Relaxed surfaces of IrCu9Ga2Pt2Ni2 (P2/m)

Miller indices refer to the conventional cell with roughly a = 7.3 Å, b = 3.6 Å, c = 7.3 Å, beta = 90.6°. A slab's termination, or an adsorbate's site, needn't be the most stable one. Unless it was free, the lattice is the bulk crystal's, which may come from another functional.

A (21-2) slab with H added as an adsorbate (Cu36Ga8HIr4Ni8Pt8), relaxed in RPBE with the first 32 atoms held:
65
Lattice="10.5333 0 0 -5.2447 9.2122 0 0 0 20.9294" pbc="T T F"
Ga 2.612 0.013 5.807
Cu -1.242 2.287 5.898
Cu 1.354 2.272 5.95
Cu -2.566 4.638 5.944
Ga 2.691 9.195 5.879
Cu 5.339 0.006 5.987
Pt 6.642 2.308 6.005
Ni 3.95 2.368 6.034
Cu 5.235 4.578 6.012
Cu 0.048 4.691 5.972
Cu 2.64 4.651 6.012
Cu 3.953 6.878 6.036
Cu 6.558 6.88 5.978
Pt -1.282 6.986 5.975
Ni 1.37 6.971 6.093
Ir 5.289 9.154 6.067
Ir -0.011 3.089 8.049
Pt 3.905 0.789 8.077
Ni 6.638 0.758 8.145
Ga 2.625 3.105 8.1
Cu 5.275 3.066 8.146
Cu -1.247 5.42 8.131
Cu 1.321 5.422 8.12
Ni 3.919 5.389 8.1
Cu -2.632 7.693 8.132
Cu 1.251 0.741 8.186
Cu 9.202 0.718 8.187
Ga 7.907 3.041 8.161
Pt 6.609 5.343 8.156
Cu 0.054 7.69 8.156
Cu 2.641 7.699 8.156
Cu 5.235 7.651 8.177
Cu -1.261 8.477 10.243
Cu 1.332 8.5 10.235
Cu -0.055 1.533 10.267
Cu 2.63 1.524 10.296
Cu 7.89 1.521 10.271
Cu 5.295 1.552 10.255
Cu -1.316 3.809 10.305
Cu 1.242 3.813 10.295
Ni 6.613 3.824 10.331
Pt 3.924 3.868 10.279
Ga -2.634 6.112 10.327
Ga 2.632 6.174 10.264
Cu 5.255 6.151 10.281
Pt -3.912 8.43 10.342
Ni 3.893 8.463 10.286
Ir 0.013 6.158 10.392
Ni 9.172 2.249 12.327
Ir 5.241 0.043 12.421
Pt 1.276 2.23 12.445
Cu 6.595 2.341 12.387
Cu 5.302 4.644 12.412
Cu 7.894 4.563 12.42
Pt 3.889 6.906 12.425
Ni 6.584 6.854 12.397
Cu 5.195 9.207 12.441
Ga 7.858 0.012 12.518
Cu 3.96 2.344 12.451
Cu -0.048 4.53 12.456
Cu 2.567 4.572 12.49
Cu -1.362 6.922 12.495
Cu 1.248 6.907 12.548
Ga -2.641 9.185 12.607
H 5.224 1.247 13.553

A (21-2) slab with H added as an adsorbate (Cu36Ga8HIr4Ni8Pt8), relaxed in RPBE with the first 32 atoms held:
65
Lattice="10.5333 0 0 -5.2447 9.2122 0 0 0 20.9294" pbc="T T F"
Ga 2.612 0.013 5.807
Cu -1.242 2.287 5.898
Cu 1.354 2.272 5.95
Cu -2.566 4.638 5.944
Ga 2.691 9.195 5.879
Cu 5.339 0.006 5.987
Pt 6.642 2.308 6.005
Ni 3.95 2.368 6.034
Cu 5.235 4.578 6.012
Cu 0.048 4.691 5.972
Cu 2.64 4.651 6.012
Cu 3.953 6.878 6.036
Cu 6.558 6.88 5.978
Pt -1.282 6.986 5.975
Ni 1.37 6.971 6.093
Ir 5.289 9.154 6.067
Ir -0.011 3.089 8.049
Pt 3.905 0.789 8.077
Ni 6.638 0.758 8.145
Ga 2.625 3.105 8.1
Cu 5.275 3.066 8.146
Cu -1.247 5.42 8.131
Cu 1.321 5.422 8.12
Ni 3.919 5.389 8.1
Cu -2.632 7.693 8.132
Cu 1.251 0.741 8.186
Cu 9.202 0.718 8.187
Ga 7.907 3.041 8.161
Pt 6.609 5.343 8.156
Cu 0.054 7.69 8.156
Cu 2.641 7.699 8.156
Cu 5.235 7.651 8.177
Cu 1.331 8.5 10.238
Cu -0.054 1.533 10.273
Cu 2.629 1.525 10.293
Cu 7.893 1.52 10.272
Cu 5.3 1.566 10.25
Cu -1.322 3.808 10.324
Cu 1.248 3.802 10.295
Ni 6.623 3.831 10.334
Pt 3.93 3.872 10.275
Ga -2.619 6.122 10.313
Cu 5.271 6.145 10.293
Ga 2.629 6.174 10.263
Cu -1.263 8.472 10.251
Ni 3.895 8.464 10.285
Ir 0.008 6.138 10.391
Pt -3.919 8.424 10.355
Ni 9.163 2.246 12.331
Cu 10.443 0 12.445
Ir 5.254 0.053 12.358
Pt 1.286 2.229 12.449
Cu 6.587 2.335 12.388
Cu 5.279 4.628 12.421
Ni 6.637 6.831 12.443
Pt 3.899 6.916 12.413
Cu 3.985 2.334 12.45
Cu -0.015 4.52 12.458
Cu 2.579 4.579 12.484
Cu 7.9 4.571 12.454
Cu 1.25 6.921 12.54
Ga 2.646 0.006 12.595
Ga 7.848 0.021 12.556
Cu -1.349 6.924 12.557
H -2.76 6.107 13.377

A (21-2) slab with H added as an adsorbate (Cu36Ga8HIr4Ni8Pt8), relaxed in RPBE with the first 32 atoms held:
65
Lattice="10.5333 0 0 -5.2447 9.2122 0 0 0 20.9294" pbc="T T F"
Ga 2.612 0.013 5.807
Cu -1.242 2.287 5.898
Cu 1.354 2.272 5.95
Cu -2.566 4.638 5.944
Ga 2.691 9.195 5.879
Cu 5.339 0.006 5.987
Pt 6.642 2.308 6.005
Ni 3.95 2.368 6.034
Cu 5.235 4.578 6.012
Cu 0.048 4.691 5.972
Cu 2.64 4.651 6.012
Cu 3.953 6.878 6.036
Cu 6.558 6.88 5.978
Pt -1.282 6.986 5.975
Ni 1.37 6.971 6.093
Ir 5.289 9.154 6.067
Ir -0.011 3.089 8.049
Pt 3.905 0.789 8.077
Ni 6.638 0.758 8.145
Ga 2.625 3.105 8.1
Cu 5.275 3.066 8.146
Cu -1.247 5.42 8.131
Cu 1.321 5.422 8.12
Ni 3.919 5.389 8.1
Cu -2.632 7.693 8.132
Cu 1.251 0.741 8.186
Cu 9.202 0.718 8.187
Ga 7.907 3.041 8.161
Pt 6.609 5.343 8.156
Cu 0.054 7.69 8.156
Cu 2.641 7.699 8.156
Cu 5.235 7.651 8.177
Cu 5.297 1.566 10.243
Cu -1.256 8.482 10.241
Cu 1.329 8.504 10.232
Cu -0.056 1.531 10.271
Cu 2.634 1.528 10.3
Cu 7.886 1.523 10.276
Cu -1.319 3.804 10.307
Cu 1.243 3.809 10.295
Ni 6.613 3.832 10.333
Pt 3.924 3.876 10.278
Ga -2.629 6.113 10.329
Ga 2.628 6.18 10.267
Cu 5.257 6.152 10.283
Pt -3.905 8.431 10.347
Ni 3.89 8.464 10.285
Ir 0.01 6.154 10.384
Ni 9.166 2.251 12.334
Cu 10.443 0.001 12.443
Ir 5.244 0.071 12.44
Pt 1.28 2.237 12.449
Cu 6.578 2.35 12.391
Cu 5.297 4.648 12.419
Cu 7.894 4.572 12.417
Pt 3.886 6.918 12.424
Ni 6.582 6.861 12.395
Ga 7.847 0.029 12.538
Cu 3.973 2.35 12.453
Cu -0.049 4.534 12.454
Cu 2.562 4.586 12.483
Cu -1.355 6.942 12.489
Cu 1.238 6.926 12.544
Ga -2.62 9.209 12.614
H 5.266 0.218 14.03

A (21-2) slab with CH3 added as an adsorbate (CCu36Ga8H3Ir4Ni8Pt8), relaxed in RPBE with the first 32 atoms held:
68
Lattice="10.5333 0 0 -5.2447 9.2122 0 0 0 20.9294" pbc="T T F"
Ga 2.612 0.013 5.807
Cu -1.242 2.287 5.898
Cu 1.354 2.272 5.95
Cu -2.566 4.638 5.944
Ga 2.691 9.195 5.879
Cu 5.339 0.006 5.987
Pt 6.642 2.308 6.005
Ni 3.95 2.368 6.034
Cu 5.235 4.578 6.012
Cu 0.048 4.691 5.972
Cu 2.64 4.651 6.012
Cu 3.953 6.878 6.036
Cu 6.558 6.88 5.978
Pt -1.282 6.986 5.975
Ni 1.37 6.971 6.093
Ir 5.289 9.154 6.067
Ir -0.011 3.089 8.049
Pt 3.905 0.789 8.077
Ni 6.638 0.758 8.145
Ga 2.625 3.105 8.1
Cu 5.275 3.066 8.146
Cu -1.247 5.42 8.131
Cu 1.321 5.422 8.12
Ni 3.919 5.389 8.1
Cu -2.632 7.693 8.132
Cu 1.251 0.741 8.186
Cu 9.202 0.718 8.187
Ga 7.907 3.041 8.161
Pt 6.609 5.343 8.156
Cu 0.054 7.69 8.156
Cu 2.641 7.699 8.156
Cu 5.235 7.651 8.177
Cu -0.055 1.533 10.269
Cu 2.628 1.534 10.29
Cu 7.887 1.527 10.266
Cu 5.293 1.553 10.274
Cu -1.318 3.806 10.304
Cu 1.243 3.813 10.293
Ni 6.612 3.831 10.328
Pt 3.925 3.878 10.271
Ga -2.63 6.114 10.322
Ga 2.631 6.182 10.259
Cu 5.259 6.152 10.28
Pt -3.903 8.43 10.337
Cu -1.238 8.502 10.282
Cu 1.315 8.513 10.262
Ni 3.89 8.466 10.279
Ir 0.008 6.156 10.371
Ni 9.171 2.256 12.328
Cu 10.451 0.002 12.437
Pt 1.28 2.244 12.446
Cu 3.971 2.348 12.427
Cu 6.587 2.349 12.376
Cu -0.047 4.542 12.45
Cu 5.3 4.645 12.415
Cu 7.895 4.574 12.413
Pt 3.894 6.915 12.417
Ni 6.586 6.86 12.389
Ga 7.871 0.033 12.493
Cu 2.569 4.587 12.48
Cu -1.355 6.937 12.468
Cu 1.251 6.922 12.51
Ir 5.25 0.07 12.589
Ga -2.635 9.208 12.579
C 5.271 0.152 14.724
H 6.179 0.645 15.093
H 4.403 0.701 15.111
H -0.003 8.337 15.11

A (21-2) slab with CH3 added as an adsorbate (CCu36Ga8H3Ir4Ni8Pt8), relaxed in RPBE with the first 32 atoms held:
68
Lattice="10.5333 0 0 -5.2447 9.2122 0 0 0 20.9294" pbc="T T F"
Ga 2.612 0.013 5.807
Cu -1.242 2.287 5.898
Cu 1.354 2.272 5.95
Cu -2.566 4.638 5.944
Ga 2.691 9.195 5.879
Cu 5.339 0.006 5.987
Pt 6.642 2.308 6.005
Ni 3.95 2.368 6.034
Cu 5.235 4.578 6.012
Cu 0.048 4.691 5.972
Cu 2.64 4.651 6.012
Cu 3.953 6.878 6.036
Cu 6.558 6.88 5.978
Pt -1.282 6.986 5.975
Ni 1.37 6.971 6.093
Ir 5.289 9.154 6.067
Ir -0.011 3.089 8.049
Pt 3.905 0.789 8.077
Ni 6.638 0.758 8.145
Ga 2.625 3.105 8.1
Cu 5.275 3.066 8.146
Cu -1.247 5.42 8.131
Cu 1.321 5.422 8.12
Ni 3.919 5.389 8.1
Cu -2.632 7.693 8.132
Cu 1.251 0.741 8.186
Cu 9.202 0.718 8.187
Ga 7.907 3.041 8.161
Pt 6.609 5.343 8.156
Cu 0.054 7.69 8.156
Cu 2.641 7.699 8.156
Cu 5.235 7.651 8.177
Cu 5.299 1.57 10.246
Cu -1.262 8.477 10.25
Cu 1.334 8.504 10.236
Cu -0.053 1.533 10.272
Cu 2.622 1.523 10.287
Cu 7.895 1.52 10.27
Cu -1.326 3.813 10.326
Cu 1.245 3.804 10.289
Ni 6.626 3.831 10.334
Pt 3.924 3.872 10.265
Ga -2.628 6.12 10.343
Cu 5.276 6.144 10.298
Ga 2.63 6.177 10.263
Ni 3.901 8.465 10.28
Ir 0.009 6.142 10.383
Pt -3.922 8.406 10.372
Ni 9.163 2.25 12.329
Cu 10.446 0.008 12.446
Ir 5.263 0.066 12.357
Pt 1.285 2.24 12.445
Cu 3.988 2.345 12.445
Cu 6.59 2.338 12.381
Cu -0.011 4.527 12.444
Cu 5.267 4.631 12.392
Pt 3.904 6.923 12.408
Cu 2.58 4.586 12.48
Cu 7.896 4.585 12.461
Ni -3.842 6.839 12.536
Cu -1.319 6.929 12.529
Cu 1.263 6.929 12.531
Ga 2.658 0.031 12.57
Ga 7.855 0.026 12.552
C -2.975 6.114 14.25
H 7.577 5.061 14.592
H -2.093 6.604 14.696
H 6.662 6.567 14.72
